Relaxed structures from a DFT study of the reaction O-H* + SnCl4 → O-SnCl3* + HCl (first ligand exchange) on hydroxylated β-Ga2O3(010), with 5.8 terminal OH and 5.8 bridging OH per nm²

They can include metastable forms and reference structures, such as a clean host or a free molecule. Learned potentials proposed many of the starting structures, and made any amorphous part.

A slab (Cl4Ga48H32O88Sn), relaxed in r2SCAN+rVV10 with the first 64 atoms held:
173
Lattice="11.595 0 0 -2.9132 11.8541 0 0 0 27.5" pbc="T T F"
H 0.086 2.013 6
H 5.876 2.017 6.003
H 3.481 5.823 6.08
H 9.279 5.826 6.08
H 0.776 6.104 6.14
H 6.575 6.106 6.142
H 3.143 9.469 6.338
H 8.938 9.467 6.337
O 2.661 6.245 6.365
O 8.458 6.245 6.366
O -0.102 5.953 6.536
O 5.697 5.956 6.537
O 2.764 10.25 6.752
O 8.56 10.249 6.751
O -0.211 1.915 6.909
O 5.583 1.913 6.912
H -0.789 7.461 7.334
H 5.008 7.463 7.335
H 4.661 0.448 7.402
H 10.461 0.448 7.402
H -1.98 11.414 7.382
H 3.818 11.414 7.382
H 4.384 3.201 7.571
H 10.173 3.206 7.567
Ga 0.117 4.928 8.009
Ga 5.914 4.929 8.009
Ga 2.827 6.977 7.999
Ga 8.624 6.977 8
O 1.466 0.061 8.066
O 7.263 0.061 8.067
O -1.32 7.886 8.054
O 4.477 7.888 8.054
O 1.3 11.826 8.139
O 7.098 11.827 8.137
O 1.547 3.789 8.156
O 7.344 3.789 8.156
O 4.306 3.982 8.152
O 10.102 3.982 8.155
O 1.374 8.075 8.207
O 7.172 8.075 8.207
Ga 1.709 9.922 8.244
Ga 7.506 9.922 8.243
Ga 1.116 1.959 8.26
Ga 6.912 1.959 8.261
Ga 2.921 4.041 9.534
Ga 8.717 4.042 9.535
Ga 4.236 1.048 9.645
Ga 10.034 1.049 9.644
O 2.686 2.036 9.598
O 8.483 2.036 9.598
O 0.06 5.902 9.586
O 5.857 5.903 9.587
O 2.857 5.961 9.554
O 8.654 5.961 9.555
Ga -0.029 7.827 9.558
Ga 5.768 7.827 9.558
O 0.17 9.835 9.603
O 5.967 9.835 9.604
Ga -1.381 10.825 9.586
Ga 4.416 10.825 9.586
O 2.834 9.941 9.747
O 8.632 9.941 9.747
O 0.026 1.931 9.768
O 5.823 1.93 9.769
O 9.949 3.974 11.047
O -1.29 7.89 11.038
O 4.51 7.877 11.044
O 7.34 3.844 11.129
O 1.54 3.851 11.139
O 4.149 3.988 11.053
Ga -0.037 4.84 11.075
Ga 5.765 4.846 11.083
Ga 2.899 7.004 11.07
Ga 8.7 7.01 11.063
O 1.329 8.017 11.134
O 7.13 8.011 11.143
O 10.074 0.046 11.189
O 4.27 0.05 11.188
Ga 1.326 1.877 11.224
Ga 7.129 1.87 11.211
Ga 1.543 9.994 11.204
Ga 7.345 9.989 11.217
O -1.404 11.821 11.153
O 4.398 11.814 11.152
Ga 8.784 4.04 12.561
Ga 2.985 4.06 12.575
O 0.04 5.906 12.576
O 5.854 5.888 12.599
O 2.808 5.975 12.593
O 8.623 5.957 12.57
Ga -0.122 7.822 12.561
Ga 5.679 7.804 12.574
O 0.086 9.816 12.65
Ga 10.159 1.045 12.742
Ga 4.345 1.074 12.722
O 5.969 1.919 12.738
O 8.582 2.044 12.654
O 2.771 2.071 12.66
O 5.898 9.79 12.654
O 2.701 9.947 12.731
O 8.502 9.946 12.746
Ga -1.488 10.822 12.708
Ga 4.326 10.792 12.691
O 0.167 1.923 12.753
O 4.26 4.007 14.019
O 10.093 4.013 14.01
O -1.426 7.847 14.009
O 4.406 7.854 14.016
O 7.447 3.913 14.135
Ga 0.071 4.926 14.116
Ga 5.862 4.864 14.132
Ga 8.595 6.937 14.111
Ga 2.804 6.999 14.127
O 1.219 7.949 14.133
O 1.489 0 14.247
Ga 7.233 1.885 14.219
O 1.607 3.918 14.198
O 7.06 7.944 14.193
Ga 1.438 9.973 14.215
O 4.382 11.804 14.243
O 10.098 0.011 14.277
O 4.289 0.056 14.265
Ga 1.414 1.923 14.261
Ga 7.26 9.939 14.263
Ga 8.983 3.978 15.509
Ga -0.316 7.884 15.509
O 5.871 2.067 15.612
O 8.582 2.147 15.597
O 2.797 2.18 15.631
Ga 3.187 4.039 15.568
O 2.8 5.94 15.642
O 5.872 5.923 15.645
O 8.625 5.867 15.649
Ga 5.482 7.823 15.564
O 0.09 9.713 15.602
O 5.873 9.682 15.624
O 2.8 9.79 15.605
O 0.051 1.929 15.723
O 0.046 5.996 15.653
O 8.631 9.931 15.704
Ga 4.388 10.734 15.747
Ga 10.011 1.014 15.822
Ga 4.282 1.125 15.768
Ga -1.336 10.853 15.794
H -0.093 2.76 16.223
H 8.756 9.112 16.226
H -0.406 5.491 16.37
H 5.365 5.452 16.371
H 3.307 6.414 16.367
H 9.077 6.373 16.367
H 6.274 2.194 16.5
H 2.402 9.665 16.496
O 10.303 4.041 16.86
O -1.63 7.815 16.865
O 4.271 4.34 17.011
O 4.401 7.524 17.009
H 1.393 0.741 17.345
O 4.277 11.633 17.335
O 4.389 0.238 17.362
O 9.746 0.245 17.428
O -1.129 11.714 17.364
H 3.455 0.023 17.64
H 4.565 3.634 17.6
H 4.108 8.232 17.595
H 7.386 11.336 17.621
H 5.213 11.852 17.618
H 10.021 3.835 17.757
H -1.341 8.011 17.762
Cl 6.341 2.399 18.638
Cl 2.347 9.46 18.635
Sn 5.808 0.001 18.958
Cl 4.699 11.452 20.407
Cl 4.041 0.39 20.452

A slab (Cl4Ga48H32O88Sn), relaxed in r2SCAN+rVV10 with the first 64 atoms held:
173
Lattice="11.595 0 0 -2.9132 11.8541 0 0 0 27.5" pbc="T T F"
H 0.086 2.013 6
H 5.876 2.017 6.003
H 3.481 5.823 6.08
H 9.279 5.826 6.08
H 0.776 6.104 6.14
H 6.575 6.106 6.142
H 3.143 9.469 6.338
H 8.938 9.467 6.337
O 2.661 6.245 6.365
O 8.458 6.245 6.366
O -0.102 5.953 6.536
O 5.697 5.956 6.537
O 2.764 10.25 6.752
O 8.56 10.249 6.751
O -0.211 1.915 6.909
O 5.583 1.913 6.912
H -0.789 7.461 7.334
H 5.008 7.463 7.335
H 4.661 0.448 7.402
H 10.461 0.448 7.402
H -1.98 11.414 7.382
H 3.818 11.414 7.382
H 4.384 3.201 7.571
H 10.173 3.206 7.567
Ga 0.117 4.928 8.009
Ga 5.914 4.929 8.009
Ga 2.827 6.977 7.999
Ga 8.624 6.977 8
O 1.466 0.061 8.066
O 7.263 0.061 8.067
O -1.32 7.886 8.054
O 4.477 7.888 8.054
O 1.3 11.826 8.139
O 7.098 11.827 8.137
O 1.547 3.789 8.156
O 7.344 3.789 8.156
O 4.306 3.982 8.152
O 10.102 3.982 8.155
O 1.374 8.075 8.207
O 7.172 8.075 8.207
Ga 1.709 9.922 8.244
Ga 7.506 9.922 8.243
Ga 1.116 1.959 8.26
Ga 6.912 1.959 8.261
Ga 2.921 4.041 9.534
Ga 8.717 4.042 9.535
Ga 4.236 1.048 9.645
Ga 10.034 1.049 9.644
O 2.686 2.036 9.598
O 8.483 2.036 9.598
O 0.06 5.902 9.586
O 5.857 5.903 9.587
O 2.857 5.961 9.554
O 8.654 5.961 9.555
Ga -0.029 7.827 9.558
Ga 5.768 7.827 9.558
O 0.17 9.835 9.603
O 5.967 9.835 9.604
Ga -1.381 10.825 9.586
Ga 4.416 10.825 9.586
O 2.834 9.941 9.747
O 8.632 9.941 9.747
O 0.026 1.931 9.768
O 5.823 1.93 9.769
O 4.149 3.982 11.046
O -1.291 7.879 11.045
O 4.508 7.883 11.042
O 1.542 3.846 11.133
O 7.342 3.849 11.135
O 9.947 3.978 11.051
Ga -0.035 4.837 11.069
Ga 5.762 4.838 11.069
Ga 2.899 7.005 11.073
Ga 8.698 6.999 11.08
O 1.327 8.013 11.137
O 7.133 8.014 11.143
O 4.4 11.819 11.145
O 4.274 0.048 11.193
O 10.072 0.048 11.19
Ga 1.332 1.869 11.22
Ga 7.129 1.873 11.209
Ga 1.542 9.99 11.207
Ga 7.35 9.991 11.216
O -1.401 11.814 11.155
Ga 8.787 4.048 12.569
Ga 2.982 4.051 12.563
O 0.035 5.892 12.575
O 5.862 5.899 12.569
O 2.814 5.97 12.593
O 8.619 5.964 12.606
Ga -0.125 7.81 12.573
Ga 5.681 7.814 12.569
Ga 4.353 1.059 12.741
Ga 10.155 1.057 12.738
O 0.175 1.914 12.744
O 5.965 1.925 12.724
O 2.779 2.055 12.66
O 8.576 2.055 12.658
O 0.09 9.805 12.652
O 5.894 9.799 12.653
O 2.699 9.946 12.736
Ga -1.477 10.82 12.715
Ga 4.32 10.797 12.677
O 8.506 9.951 12.751
O 4.284 4.016 13.991
O 10.08 3.982 14.019
O 4.407 7.843 14.02
O -1.411 7.853 14.031
Ga 0.07 4.878 14.093
Ga 5.879 4.884 14.089
Ga 2.811 6.972 14.141
O 1.238 7.936 14.148
Ga 7.219 1.901 14.213
O 1.635 3.912 14.16
O 7.444 3.901 14.17
Ga 8.604 6.958 14.158
O 7.059 7.964 14.179
Ga 1.427 9.956 14.222
Ga 7.261 9.959 14.249
O 4.359 11.826 14.217
O 4.285 0.038 14.291
O 10.063 0.031 14.268
Ga 1.42 1.901 14.257
O -1.42 11.828 14.268
Ga 3.206 4.021 15.52
Ga 8.993 3.975 15.54
Ga -0.29 7.843 15.542
Ga 5.511 7.843 15.547
O 0.031 1.976 15.639
O 5.83 2.02 15.587
O 2.783 2.182 15.629
O 0.101 5.939 15.609
O 5.935 5.952 15.591
O 0.072 9.692 15.599
O 5.854 9.705 15.629
O 2.808 9.793 15.612
O 8.558 2.118 15.66
O 2.856 5.908 15.675
O 8.667 5.877 15.683
Ga 4.381 10.766 15.717
Ga 10.034 1.022 15.834
Ga 4.239 1.089 15.812
O 8.561 9.915 15.753
Ga -1.377 10.799 15.815
H -0.032 2.748 16.234
H 5.766 2.807 16.172
H 5.491 5.47 16.333
H -0.342 5.47 16.352
H 3.401 6.401 16.368
H 9.174 6.379 16.385
H 2.426 9.681 16.51
H 8.032 10.305 16.489
O 4.564 4.079 16.803
H 7.363 0.965 16.919
O 10.306 4.002 16.885
O -1.339 7.506 17.023
O 4.466 7.465 17.011
O 7.199 0.037 17.176
O 7.395 11.85 17.293
O -1.105 11.574 17.416
O 4.389 0.319 17.468
H -1.584 8.249 17.58
H 4.164 8.172 17.596
H 4.434 3.82 17.721
H 3.48 0.063 17.774
H 1.033 0.183 17.754
H 10.001 3.965 17.797
H 6.66 11.778 17.919
Cl 2.648 9.562 18.62
Cl 6.442 2.485 18.77
Sn 5.963 0.113 18.963
Cl 5.051 11.525 20.157
Cl 4.319 0.315 20.617

A slab (Cl4Ga48H32O88Sn), relaxed in r2SCAN+rVV10 with the first 64 atoms held:
173
Lattice="11.595 0 0 -2.9132 11.8541 0 0 0 27.5" pbc="T T F"
H 0.086 2.013 6
H 5.876 2.017 6.003
H 3.481 5.823 6.08
H 9.279 5.826 6.08
H 0.776 6.104 6.14
H 6.575 6.106 6.142
H 3.143 9.469 6.338
H 8.938 9.467 6.337
O 2.661 6.245 6.365
O 8.458 6.245 6.366
O -0.102 5.953 6.536
O 5.697 5.956 6.537
O 2.764 10.25 6.752
O 8.56 10.249 6.751
O -0.211 1.915 6.909
O 5.583 1.913 6.912
H -0.789 7.461 7.334
H 5.008 7.463 7.335
H 4.661 0.448 7.402
H 10.461 0.448 7.402
H -1.98 11.414 7.382
H 3.818 11.414 7.382
H 4.384 3.201 7.571
H 10.173 3.206 7.567
Ga 0.117 4.928 8.009
Ga 5.914 4.929 8.009
Ga 2.827 6.977 7.999
Ga 8.624 6.977 8
O 1.466 0.061 8.066
O 7.263 0.061 8.067
O -1.32 7.886 8.054
O 4.477 7.888 8.054
O 1.3 11.826 8.139
O 7.098 11.827 8.137
O 1.547 3.789 8.156
O 7.344 3.789 8.156
O 4.306 3.982 8.152
O 10.102 3.982 8.155
O 1.374 8.075 8.207
O 7.172 8.075 8.207
Ga 1.709 9.922 8.244
Ga 7.506 9.922 8.243
Ga 1.116 1.959 8.26
Ga 6.912 1.959 8.261
Ga 2.921 4.041 9.534
Ga 8.717 4.042 9.535
Ga 4.236 1.048 9.645
Ga 10.034 1.049 9.644
O 2.686 2.036 9.598
O 8.483 2.036 9.598
O 0.06 5.902 9.586
O 5.857 5.903 9.587
O 2.857 5.961 9.554
O 8.654 5.961 9.555
Ga -0.029 7.827 9.558
Ga 5.768 7.827 9.558
O 0.17 9.835 9.603
O 5.967 9.835 9.604
Ga -1.381 10.825 9.586
Ga 4.416 10.825 9.586
O 2.834 9.941 9.747
O 8.632 9.941 9.747
O 0.026 1.931 9.768
O 5.823 1.93 9.769
O -1.288 7.882 11.045
O 4.507 7.881 11.043
O 1.541 3.846 11.131
O 7.337 3.849 11.136
O 4.149 3.98 11.052
O 9.946 3.976 11.052
Ga -0.037 4.838 11.067
Ga 5.761 4.842 11.073
Ga 2.902 7.002 11.072
Ga 8.697 7.009 11.061
O 1.334 8.012 11.141
O 7.127 8.016 11.137
O 4.273 0.047 11.187
O 10.077 0.049 11.189
Ga 1.328 1.87 11.218
Ga 7.124 1.869 11.224
Ga 1.552 9.993 11.217
Ga 7.345 9.993 11.212
O -1.407 11.815 11.156
O 4.397 11.816 11.156
Ga 2.985 4.043 12.569
Ga 8.773 4.044 12.565
O 0.038 5.888 12.576
O 5.849 5.903 12.576
O 2.813 5.961 12.589
O 8.621 5.968 12.578
Ga -0.11 7.812 12.565
Ga 5.67 7.823 12.571
O 0.096 9.797 12.647
O 5.886 9.812 12.646
Ga 4.355 1.058 12.734
Ga 10.146 1.066 12.732
O 0.164 1.937 12.749
O 5.971 1.912 12.749
O 2.777 2.052 12.654
O 8.571 2.059 12.658
O 8.505 9.93 12.744
Ga -1.476 10.801 12.705
Ga 4.318 10.824 12.718
O 2.708 9.955 12.751
O 4.283 4.016 14.017
O 10.055 4.001 14.03
O -1.382 7.849 14.04
O 4.385 7.843 14.025
O 1.649 3.896 14.149
Ga 0.073 4.829 14.072
Ga 5.87 4.9 14.101
Ga 2.804 6.952 14.136
Ga 8.597 7.025 14.08
O 7.026 7.965 14.141
Ga 1.425 1.884 14.236
O 7.407 3.886 14.173
O 1.268 7.968 14.16
Ga 1.449 9.973 14.245
Ga 7.227 9.969 14.229
O 4.261 0.04 14.263
O 10.084 0.043 14.262
Ga 7.211 1.888 14.272
O -1.431 11.813 14.252
O 4.377 11.828 14.274
Ga 3.202 3.993 15.541
Ga 8.939 4.026 15.52
O 0.055 5.927 15.542
Ga -0.237 7.825 15.516
O 2.773 2.16 15.638
O 8.623 2.173 15.632
O 8.663 5.925 15.554
O 5.921 5.965 15.621
Ga 5.48 7.861 15.552
O 0.031 9.684 15.603
O 5.841 9.699 15.596
O 0.063 2.043 15.682
O 5.826 1.958 15.663
O 2.817 5.886 15.674
O 8.553 9.822 15.707
Ga 4.207 1.028 15.835
Ga 10.054 1.043 15.828
O 2.737 9.92 15.752
Ga -1.424 10.784 15.801
Ga 4.395 10.811 15.833
H 5.769 2.735 16.251
H 5.461 5.482 16.352
H 0.512 5.603 16.351
H 8.237 6.249 16.381
H 3.328 6.398 16.375
H 0.593 1.925 16.488
H 8.021 10.127 16.47
H 2.201 10.323 16.478
O 4.535 4.048 16.865
O 4.387 7.497 16.997
O 9.708 4.287 17.23
O 10.286 0.037 17.303
O -0.929 7.529 17.254
O -1.35 11.71 17.342
O 1.488 11.827 17.283
O 4.609 11.571 17.441
H 4.093 8.231 17.543
H 0.63 11.712 17.723
H 6.505 11.746 17.721
H 6.72 0.142 17.766
H 9.619 3.543 17.846
H 4.246 4.112 17.781
H -2.223 11.753 17.761
H -0.87 8.278 17.867
Cl 0.914 5.114 18.29
Cl 7.894 6.64 18.361
Sn -1.397 5.891 18.664
Cl 9.699 4.157 20.208
Cl -0.823 7.565 20.241

A slab (Cl4Ga48H32O88Sn), relaxed in r2SCAN+rVV10 with the first 64 atoms held:
173
Lattice="11.595 0 0 -2.9132 11.8541 0 0 0 27.5" pbc="T T F"
H 0.086 2.013 6
H 5.876 2.017 6.003
H 3.481 5.823 6.08
H 9.279 5.826 6.08
H 0.776 6.104 6.14
H 6.575 6.106 6.142
H 3.143 9.469 6.338
H 8.938 9.467 6.337
O 2.661 6.245 6.366
O 8.458 6.245 6.366
O -0.102 5.953 6.536
O 5.697 5.956 6.538
O 2.764 10.25 6.752
O 8.56 10.249 6.75
O -0.211 1.915 6.909
O 5.583 1.913 6.912
H -0.789 7.461 7.334
H 5.008 7.463 7.335
H 4.661 0.448 7.402
H 10.461 0.448 7.402
H -1.98 11.414 7.382
H 3.818 11.414 7.382
H 4.384 3.201 7.571
H 10.173 3.206 7.567
Ga 0.117 4.928 8.009
Ga 5.914 4.929 8.009
Ga 2.827 6.977 7.999
Ga 8.624 6.977 8
O 1.466 0.061 8.066
O 7.262 0.062 8.067
O -1.32 7.886 8.054
O 4.476 7.888 8.054
O 1.3 11.826 8.138
O 7.098 11.827 8.137
O 1.547 3.789 8.156
O 7.344 3.789 8.156
O 4.306 3.982 8.152
O 10.102 3.982 8.155
O 1.374 8.075 8.206
O 7.172 8.075 8.206
Ga 1.709 9.922 8.244
Ga 7.506 9.922 8.244
Ga 1.116 1.959 8.26
Ga 6.912 1.959 8.261
Ga 2.921 4.041 9.534
Ga 8.717 4.042 9.535
Ga 4.236 1.048 9.644
Ga 10.034 1.049 9.644
O 2.686 2.036 9.598
O 8.483 2.036 9.598
O 0.06 5.902 9.586
O 5.857 5.903 9.587
O 2.857 5.961 9.554
O 8.654 5.961 9.554
Ga -0.03 7.827 9.558
Ga 5.768 7.827 9.558
O 0.17 9.834 9.603
O 5.967 9.835 9.604
Ga -1.381 10.825 9.586
Ga 4.416 10.825 9.586
O 2.834 9.941 9.747
O 8.632 9.941 9.747
O 0.026 1.931 9.768
O 5.823 1.93 9.769
O 4.149 3.981 11.046
O -1.291 7.879 11.045
O 4.508 7.883 11.042
O 1.542 3.846 11.133
O 7.342 3.849 11.135
O 9.947 3.978 11.051
Ga -0.034 4.837 11.068
Ga 5.762 4.838 11.069
Ga 2.899 7.005 11.073
Ga 8.698 6.998 11.08
O 1.327 8.012 11.138
O 7.133 8.014 11.143
O 4.4 11.819 11.145
O 4.274 0.048 11.192
O 10.073 0.048 11.19
Ga 1.331 1.868 11.221
Ga 7.129 1.873 11.209
Ga 1.542 9.99 11.206
Ga 7.35 9.991 11.216
O -1.4 11.814 11.155
Ga 2.982 4.05 12.563
Ga 8.788 4.048 12.57
O 0.035 5.891 12.574
O 5.862 5.9 12.568
O 2.815 5.969 12.594
O 8.619 5.964 12.607
Ga -0.125 7.809 12.574
Ga 5.68 7.815 12.569
Ga 4.353 1.059 12.74
Ga 10.154 1.057 12.738
O 0.175 1.914 12.745
O 5.966 1.924 12.725
O 2.779 2.055 12.66
O 8.576 2.056 12.658
O 0.09 9.804 12.651
O 5.894 9.799 12.653
O 2.699 9.946 12.734
Ga -1.477 10.82 12.715
Ga 4.319 10.798 12.678
O 8.507 9.951 12.75
O 4.286 4.014 13.991
O 10.08 3.982 14.019
O 4.408 7.841 14.02
O -1.409 7.852 14.034
Ga 0.07 4.879 14.093
Ga 5.88 4.886 14.088
Ga 2.811 6.97 14.142
O 1.238 7.934 14.148
Ga 7.217 1.902 14.216
O 1.635 3.911 14.161
O 7.444 3.901 14.171
Ga 8.605 6.959 14.159
O 7.059 7.964 14.178
Ga 1.427 9.955 14.219
Ga 7.259 9.958 14.247
O 4.359 11.826 14.218
O 4.285 0.036 14.288
O 10.062 0.031 14.267
Ga 1.419 1.901 14.258
O -1.42 11.828 14.268
Ga 3.209 4.019 15.52
Ga 8.994 3.975 15.54
Ga -0.287 7.844 15.546
Ga 5.51 7.844 15.547
O 0.03 1.973 15.641
O 5.832 2.014 15.595
O 2.784 2.18 15.629
O 0.104 5.939 15.609
O 5.937 5.954 15.591
O 0.072 9.693 15.598
O 5.853 9.706 15.629
O 2.809 9.787 15.605
O 8.558 2.12 15.66
O 2.861 5.904 15.677
O 8.668 5.877 15.684
Ga 4.378 10.764 15.717
Ga 10.031 1.021 15.833
Ga 4.238 1.085 15.809
O 8.558 9.912 15.75
Ga -1.379 10.795 15.813
H -0.033 2.746 16.235
H 5.748 2.814 16.162
H 5.497 5.471 16.334
H -0.34 5.47 16.352
H 3.407 6.399 16.369
H 9.174 6.379 16.385
H 2.424 9.672 16.502
H 8.031 10.3 16.488
O 4.575 4.072 16.798
H 7.327 0.952 16.937
O 10.309 4.002 16.884
O -1.339 7.506 17.024
O 4.466 7.463 17.011
O 7.181 0.02 17.187
O 7.387 11.847 17.292
O -1.116 11.564 17.418
O 4.367 0.307 17.462
H -1.576 8.247 17.588
H 4.154 8.167 17.594
H 4.452 3.802 17.714
H 3.452 0.055 17.759
H 1.024 0.178 17.755
H 10.006 3.97 17.797
H 6.647 11.771 17.91
Cl 2.585 9.527 18.595
Cl 6.402 2.448 18.801
Sn 5.92 0.075 18.967
Cl 4.993 11.463 20.173
Cl 4.264 0.269 20.61

A slab (Cl3Ga48H31O88Sn), relaxed in r2SCAN+rVV10 with the first 64 atoms held:
171
Lattice="11.595 0 0 -2.9132 11.8541 0 0 0 27.5" pbc="T T F"
H 0.086 2.013 6
H 5.876 2.017 6.003
H 3.481 5.823 6.08
H 9.279 5.826 6.08
H 0.776 6.104 6.14
H 6.575 6.106 6.142
H 3.143 9.469 6.338
H 8.938 9.467 6.337
O 2.661 6.245 6.365
O 8.458 6.245 6.366
O -0.102 5.953 6.536
O 5.697 5.956 6.537
O 2.764 10.25 6.752
O 8.56 10.249 6.751
O -0.211 1.915 6.909
O 5.583 1.913 6.912
H -0.789 7.461 7.334
H 5.008 7.463 7.335
H 4.661 0.448 7.402
H 10.461 0.448 7.402
H -1.98 11.414 7.382
H 3.818 11.414 7.382
H 4.384 3.201 7.571
H 10.173 3.206 7.567
Ga 0.117 4.928 8.009
Ga 5.914 4.929 8.009
Ga 2.827 6.977 7.999
Ga 8.624 6.977 8
O 1.466 0.061 8.066
O 7.263 0.061 8.067
O -1.32 7.886 8.054
O 4.477 7.888 8.054
O 1.3 11.826 8.139
O 7.098 11.827 8.137
O 1.547 3.789 8.156
O 7.344 3.789 8.156
O 4.306 3.982 8.152
O 10.102 3.982 8.155
O 1.374 8.075 8.207
O 7.172 8.075 8.207
Ga 1.709 9.922 8.244
Ga 7.506 9.922 8.243
Ga 1.116 1.959 8.26
Ga 6.912 1.959 8.261
Ga 2.921 4.041 9.534
Ga 8.717 4.042 9.535
Ga 4.236 1.048 9.645
Ga 10.034 1.049 9.644
O 2.686 2.036 9.598
O 8.483 2.036 9.598
O 0.06 5.902 9.586
O 5.857 5.903 9.587
O 2.857 5.961 9.554
O 8.654 5.961 9.555
Ga -0.029 7.827 9.558
Ga 5.768 7.827 9.558
O 0.17 9.835 9.603
O 5.967 9.835 9.604
Ga -1.381 10.825 9.586
Ga 4.416 10.825 9.586
O 2.834 9.941 9.747
O 8.632 9.941 9.747
O 0.026 1.931 9.768
O 5.823 1.93 9.769
O 4.154 3.984 11.05
O -1.291 7.884 11.038
O 4.507 7.877 11.044
O 1.541 3.849 11.133
O 7.338 3.851 11.135
O 9.943 3.979 11.056
Ga -0.041 4.839 11.071
Ga 5.767 4.85 11.088
Ga 2.895 7.008 11.06
Ga 8.7 7.003 11.071
O 1.329 8.016 11.136
O 7.128 8.01 11.137
O 10.071 0.048 11.186
O 4.275 0.051 11.189
Ga 1.326 1.871 11.221
Ga 7.126 1.873 11.217
Ga 1.546 9.995 11.21
Ga 7.348 9.993 11.212
O -1.401 11.819 11.154
O 4.393 11.814 11.156
Ga 2.984 4.045 12.554
Ga 8.777 4.047 12.581
O 0.041 5.901 12.573
O 5.839 5.892 12.61
O 2.814 5.964 12.575
O 8.615 5.966 12.589
Ga -0.128 7.823 12.565
Ga 5.682 7.809 12.56
O 0.091 9.815 12.641
O 5.892 9.792 12.646
Ga 4.35 1.069 12.729
Ga 10.147 1.063 12.732
O 0.169 1.919 12.743
O 5.966 1.927 12.744
O 2.775 2.066 12.664
O 8.568 2.054 12.651
O 2.706 9.938 12.743
O 8.509 9.945 12.739
Ga -1.478 10.822 12.713
Ga 4.323 10.802 12.705
O 4.271 4.022 14.025
O 10.057 3.999 14.03
O -1.413 7.871 14.013
O 4.395 7.852 14.036
Ga 0.042 4.888 14.094
Ga 2.792 7 14.085
Ga 8.615 6.957 14.134
O 1.235 7.966 14.138
O 7.062 7.956 14.145
O 10.065 0.021 14.246
Ga 7.227 1.883 14.231
O 1.607 3.899 14.166
O 7.433 3.911 14.172
Ga 5.874 4.883 14.154
Ga 1.434 9.975 14.223
Ga 7.254 9.962 14.23
O 4.277 0.053 14.263
Ga 1.399 1.893 14.268
O -1.425 11.833 14.267
O 4.367 11.807 14.255
Ga 3.133 4.02 15.482
Ga 5.571 7.843 15.493
Ga -0.304 7.864 15.531
O 5.834 2.037 15.626
O 8.587 2.127 15.601
Ga 8.959 3.984 15.58
O 2.773 5.902 15.592
O 0.093 5.966 15.593
O 0.051 9.711 15.584
O 5.829 9.676 15.603
O 0.031 1.95 15.66
O 2.804 2.188 15.654
O 8.668 5.897 15.659
O 5.843 5.951 15.663
O 2.743 9.854 15.724
O 8.547 9.895 15.729
Ga 10.015 1.005 15.821
Ga 4.243 1.056 15.822
Ga -1.402 10.808 15.818
Ga 4.38 10.789 15.806
H -0.087 2.757 16.205
H -0.365 5.479 16.32
H 3.175 6.386 16.342
H 9.159 6.406 16.369
H 6.279 2.25 16.462
H 2.208 10.227 16.458
H 8.01 10.262 16.471
O 10.383 4.02 16.832
O -1.313 7.512 17.031
O 4.159 4.256 17.115
O 4.402 7.39 17.069
O 4.474 0.059 17.307
O 7.309 11.819 17.279
O -1.207 11.564 17.434
O 4.498 11.582 17.413
H -1.72 8.257 17.482
H 0.887 0.118 17.74
Sn 5.642 5.697 17.673
H 6.447 11.682 17.706
H 0.684 11.75 17.702
Cl 7.26 3.895 17.841
H 10.102 4.043 17.752
H 4.288 8.053 17.761
H 3.624 11.819 17.754
H 3.885 3.739 17.882
Cl 7.213 7.48 18.063
Cl 4.73 5.581 19.834
